Relaxed structures: Fd-3m LiZn(111) on P21/c TaON(100)

5 cells of LiZn(111) on 3 of TaON(100), with [1-21] along [011]; the film is strained by +1.2% and −3.5% in the plane and +0.6% along its normal. The learned potential PET-MAD placed the film on the substrate, for up to three pairs of terminations. DFT then relaxed up to 6 Å on each side of the interface, with the rest of the substrate held and the rest of the film rigid, and the same atoms of each slab alone.

The interface (40 Li, 48 N, 48 O, 48 Ta and 40 Zn atoms), relaxed in r2SCAN+rVV10:
224
Lattice="5.0313 5.1739 0 -10.0627 5.1739 0 0 0 48" pbc="T T F"
O -3.683 2.797 7.037
O 1.349 2.797 7.037
O -8.894 5.383 7.037
O -3.862 5.383 7.037
O 1.169 5.383 7.037
O -3.683 7.971 7.037
Ta -4.674 3.987 8.182
Ta 0.358 3.987 8.182
Ta -7.905 6.575 8.179
Ta -2.874 6.575 8.179
Ta 2.158 6.575 8.179
Ta -4.674 9.161 8.182
N -1.252 2.757 8.773
N -6.296 5.346 8.77
N -1.265 5.346 8.77
N 3.767 5.346 8.77
N -6.283 7.931 8.773
N -1.252 7.931 8.773
N -3.812 2.645 9.525
N 1.22 2.645 9.525
N -8.768 5.233 9.524
N -3.737 5.233 9.524
N 1.295 5.233 9.524
N -3.812 7.819 9.525
Ta -0.277 1.399 10.139
Ta -7.27 3.986 10.137
Ta -2.238 3.986 10.137
Ta 2.793 3.986 10.137
Ta -5.309 6.573 10.139
Ta -0.277 6.573 10.139
O -1.636 2.288 11.265
O -5.911 4.876 11.264
O -0.88 4.875 11.264
O 4.152 4.875 11.264
O -6.667 7.462 11.265
O -1.636 7.462 11.265
O 0.857 1.373 11.918
O -3.372 3.96 11.916
O 1.659 3.96 11.916
O -4.174 6.547 11.918
O 0.858 6.547 11.918
O -3.372 9.134 11.916
Ta -2.74 2.242 13.022
Ta -4.807 4.829 13.022
Ta 0.225 4.829 13.022
Ta -7.772 7.416 13.022
Ta -2.74 7.416 13.022
Ta -4.807 10.003 13.022
N -1.29 0.995 13.753
N -6.257 3.582 13.753
N -1.226 3.582 13.753
N -6.321 6.169 13.753
N -1.29 6.169 13.753
N -6.257 8.756 13.753
N -3.805 3.473 14.312
N 1.226 3.473 14.312
N -8.773 6.06 14.312
N -3.742 6.06 14.312
N 1.29 6.06 14.312
N -3.805 8.647 14.312
Ta -0.225 2.226 15.043
Ta -7.322 4.813 15.043
Ta -2.291 4.813 15.043
Ta 2.74 4.813 15.043
Ta -5.256 7.4 15.043
Ta -0.225 7.4 15.043
O -0.864 0.496 16.167
O -1.652 3.083 16.167
O -5.895 5.67 16.167
O -0.864 5.67 16.167
O -6.683 8.257 16.167
O -1.652 8.257 16.167
O -4.168 2.208 16.785
O 0.864 2.208 16.785
O -8.411 4.795 16.785
O -3.379 4.795 16.785
O 1.652 4.795 16.785
O -4.168 7.382 16.785
Ta 0.225 0.478 17.91
Ta -2.74 3.065 17.91
Ta 2.291 3.065 17.91
Ta -4.807 5.652 17.91
Ta 0.225 5.652 17.91
Ta -2.74 8.239 17.91
N -1.29 1.818 18.641
N -6.257 4.405 18.641
N -1.226 4.405 18.641
N 3.805 4.405 18.641
N -6.321 6.992 18.641
N -1.29 6.992 18.641
N 1.29 1.709 19.2
N -3.805 4.296 19.2
N 1.226 4.296 19.2
N -3.742 6.883 19.2
N 1.29 6.883 19.2
N -3.805 9.47 19.2
Ta -5.256 3.049 19.931
Ta -0.225 3.049 19.931
Ta -7.322 5.636 19.931
Ta -2.291 5.636 19.931
Ta 2.74 5.636 19.931
Ta -5.256 8.223 19.931
O -6.687 3.913 21.046
O 3.374 3.914 21.045
O -5.889 6.496 21.047
O -0.866 1.335 21.051
O -1.652 3.922 21.05
O -0.858 6.502 21.051
O -4.138 3.014 21.69
O 0.895 3.011 21.687
O -8.436 5.601 21.689
O -3.4 5.605 21.695
O 1.625 5.601 21.699
O -4.139 8.184 21.684
Ta 0.261 1.353 22.812
Ta -2.779 3.941 22.817
Ta 2.251 3.931 22.821
Ta -4.77 6.515 22.816
Ta 0.262 6.521 22.818
Ta -2.775 9.103 22.805
N -1.29 2.659 23.412
N -6.255 5.224 23.407
N -1.218 5.234 23.422
N 3.813 5.223 23.392
N -6.323 7.814 23.398
N -1.288 7.817 23.403
N -3.773 2.625 24.225
N 1.249 2.618 24.234
N -8.794 5.207 24.219
N -3.772 5.215 24.233
N -3.772 7.793 24.215
N 1.269 5.21 24.253
Ta -2.179 1.347 24.713
Ta -5.354 3.922 24.724
Ta -0.323 3.957 24.748
Ta -7.232 6.514 24.72
Ta -5.331 9.098 24.71
Ta -2.18 6.525 24.757
O -1.294 7.825 25.95
O -1.261 2.606 25.99
O -6.276 5.235 25.991
O -1.335 5.172 26.002
O 3.842 5.249 25.962
O -6.334 7.843 25.966
Li -0.237 1.333 27.051
Li -7.078 3.848 27.117
Li -2.202 3.848 27.085
Li 3.017 4.036 27.052
Li -5.724 6.625 27.232
Zn -1.084 5.758 28.66
Zn -4.299 8.872 28.718
Zn 1.772 2.53 28.836
Zn -2.271 1.465 28.886
Zn -5.101 4.638 28.889
Zn -3.495 6.512 29.216
Zn -0.541 3.283 29.441
Zn -7.547 5.378 29.413
Zn -4.508 2.32 29.522
Zn 3.485 4.297 29.624
Li 0.147 0.913 30.239
Li -2.82 4.119 30.191
Li 1.121 5.03 30.203
Li -5.843 7.087 30.247
Li -1.861 8.196 30.222
Li -1.163 5.819 31.259
Li -4.21 8.905 31.303
Li -2.203 1.656 31.365
Li 1.845 2.695 31.356
Li -5.196 4.732 31.38
Zn -0.512 3.425 32.132
Zn -7.55 5.485 32.124
Zn -3.518 6.529 32.096
Zn -4.54 2.379 32.171
Zn 3.521 4.455 32.188
Zn 0.165 1.055 33.011
Zn -2.854 4.159 33.011
Zn 1.171 5.194 33.011
Zn -5.873 7.263 33.011
Zn -1.848 8.298 33.011
Li -2.183 1.745 33.895
Li 1.842 2.78 33.895
Li -5.202 4.85 33.895
Li -1.177 5.884 33.895
Li -4.196 8.989 33.895
Li -4.532 2.431 34.775
Li -0.507 3.466 34.775
Li 3.518 4.501 34.775
Li -7.55 5.536 34.775
Li -3.526 6.57 34.775
Zn 0.164 1.052 35.658
Zn -2.855 4.157 35.658
Zn 1.17 5.191 35.658
Zn -5.873 7.261 35.658
Zn -1.848 8.296 35.658
Zn -2.18 1.778 36.561
Zn 1.845 2.813 36.561
Zn -5.199 4.883 36.561
Zn -1.173 5.918 36.561
Zn -4.192 9.022 36.561
Li -4.523 2.498 37.288
Li -0.498 3.533 37.288
Li 3.527 4.568 37.288
Li -7.542 5.602 37.288
Li -3.517 6.637 37.288
Li 0.178 1.147 38.285
Li -2.841 4.251 38.285
Li 1.184 5.286 38.285
Li -5.86 7.356 38.285
Li -1.835 8.39 38.285
Zn -2.172 1.852 39.29
Zn 1.853 2.887 39.29
Zn -5.191 4.956 39.29
Zn -1.165 5.991 39.29
Zn -4.184 9.095 39.29
Zn -4.516 2.58 39.782
Zn -0.492 3.615 39.782
Zn 3.534 4.65 39.782
Zn -7.535 5.684 39.782
Zn -3.51 6.719 39.782
Li 0.183 1.235 40.985
Li -2.836 4.34 40.985
Li 1.189 5.374 40.985
Li -5.855 7.444 40.985
Li -1.83 8.479 40.985

The strained slab of Fd-3m LiZn(111) alone (40 Li and 40 Zn atoms), relaxed in r2SCAN+rVV10:
80
Lattice="5.0313 5.1739 0 -10.0627 5.1739 0 0 0 26.88" pbc="T T F"
Li 0.165 0.828 6.667
Li -2.854 3.932 6.667
Li 1.171 4.967 6.667
Li -5.873 7.037 6.667
Li -1.848 8.071 6.667
Zn -2.179 1.553 7.854
Zn 1.846 2.588 7.854
Zn -5.198 4.657 7.854
Zn -1.173 5.692 7.854
Zn -4.191 8.796 7.854
Zn -0.487 3.322 8.38
Zn 3.538 4.357 8.382
Zn -7.531 5.391 8.382
Zn -3.506 6.426 8.381
Zn 0.519 7.461 8.381
Li 0.172 0.932 9.44
Li -2.846 4.034 9.44
Li 1.178 5.07 9.44
Li -5.865 7.139 9.439
Li -1.841 8.174 9.44
Li -2.185 1.662 10.412
Li 1.841 2.698 10.411
Li -5.203 4.767 10.411
Li -1.179 5.803 10.411
Li -4.198 8.907 10.411
Zn -4.53 2.378 11.208
Zn -0.505 3.413 11.207
Zn 3.52 4.448 11.208
Zn -7.549 5.483 11.208
Zn -3.524 6.518 11.208
Zn 0.171 1.048 12.116
Zn -2.848 4.152 12.116
Zn 1.177 5.187 12.116
Zn -5.867 7.257 12.116
Zn -1.842 8.291 12.116
Li -2.177 1.739 12.999
Li 1.848 2.773 12.999
Li -5.196 4.843 12.999
Li -1.171 5.878 12.999
Li -4.19 8.982 12.999
Li -4.526 2.425 13.879
Li -0.5 3.459 13.879
Li 3.525 4.494 13.879
Li -7.544 5.529 13.879
Li -3.519 6.564 13.879
Zn 0.17 1.046 14.762
Zn -2.848 4.15 14.762
Zn 1.177 5.185 14.762
Zn -5.867 7.254 14.762
Zn -1.842 8.289 14.762
Zn -2.174 1.772 15.665
Zn 1.851 2.807 15.665
Zn -5.192 4.876 15.665
Zn -1.167 5.911 15.665
Zn -4.186 9.015 15.665
Li -4.517 2.491 16.393
Li -0.492 3.526 16.393
Li 3.533 4.561 16.393
Li -7.536 5.596 16.393
Li -3.511 6.63 16.393
Li 0.184 1.14 17.389
Li -2.835 4.245 17.389
Li 1.19 5.279 17.389
Li -5.854 7.349 17.389
Li -1.829 8.384 17.389
Zn -2.166 1.845 18.395
Zn 1.859 2.88 18.395
Zn -5.184 4.95 18.395
Zn -1.159 5.984 18.395
Zn -4.178 9.089 18.395
Zn -4.51 2.573 18.886
Zn -0.485 3.608 18.886
Zn 3.54 4.643 18.886
Zn -7.529 5.678 18.886
Zn -3.504 6.713 18.886
Li 0.189 1.228 20.089
Li -2.83 4.333 20.089
Li 1.195 5.368 20.089
Li -5.849 7.437 20.089
Li -1.824 8.472 20.089
